Computed properties of NaAsSe3 (C2/m)

NaAsSe3 was built from NaPSe3 (C2/m; itself a constructed crystal) by replacing P by As.

Method
The geometry is from HSE06 (our DFT code, 420 eV cutoff) under symmetry constraints. Single-point runs followed with the hybrid HISS+SOC (our DFT code). Values from r2SCAN (our DFT code) and the machine-learned potential PET-OMat-S follow a separate relaxation.

Computing times, on virtual CPUs of a shared AMD EPYC server
Method | k-points | One run
HSE06 (our DFT code) | 4×4×4 | 65 s on 4 CPUs
HSE06 (VASP) | 3×3×3 | not given
r2SCAN (our DFT code) | 4×4×4 | 81 s on 1 CPU
SCAN (GPAW) | 4×4×4 | not given
HLE17 (VASP) | 4×4×4 | not given
HISS+SOC (our DFT code) | 2×2×3 | 4.7 min on 4 CPUs
PET-OMat-S | n/a | under 1 s on 1 CPU
One run is the wall time to compute the 10-atom cell from scratch, at fixed geometry with those k-points, plus any analysis of its bands, orbitals and charges, which differs between methods. Semilocal runs correct the energies, forces and stresses of HSE06 (VASP) for a coarse k-mesh, and a single run's time leaves them out.

HISS is a doubly range-separated hybrid on PBE, with exact exchange only at middle range.

Properties
Band gap (eV): HSE06 gives 1.76, r2SCAN gives 1.13, HISS+SOC gives 2.05
Formation energy (eV/atom): HSE06 gives −0.411, r2SCAN gives −0.437, PET-OMat-S gives −0.364
Volume per atom (Å³): HSE06 gives 28.23, r2SCAN gives 27.51, PET-OMat-S gives 29.25
Bulk modulus (GPa): PET-OMat-S gives 13
Harmonic-mean hole mass (m_e): r2SCAN gives 0.49
Shear modulus (GPa): PET-OMat-S gives 5
Debye temperature from elasticity (K): PET-OMat-S gives 124

In HSE06 the gap is indirect. PBEsol in our DFT code disagrees on the harmonic-mean hole mass, giving 0.23 m_e.

Stability
At 0 K, PBEsol in our DFT code finds no imaginary vibration at the zone centre, though PET-OMat-S finds a vibration that is very soft or unstable.

Structure
data_NaAsSe3
_symmetry_space_group_name_H-M 'C2/m'
_symmetry_Int_Tables_number 12
_cell_length_a 11.863
_cell_length_b 8.148
_cell_length_c 6.863
_cell_angle_alpha 90
_cell_angle_beta 121.68
_cell_angle_gamma 90
loop_
_atom_site_label
_atom_site_fract_x
_atom_site_fract_y
_atom_site_fract_z
Na1 0 0.2358 0
As1 0.1588 0 0.5869
Se1 0 0.2165 0.5
Se2 0.2197 0 0.3187
Se3 0.6839 0 0.0357

Na has 4 Se at 2.98 to 3.05 Å; As has 4 Se at 2.26 to 2.42 Å.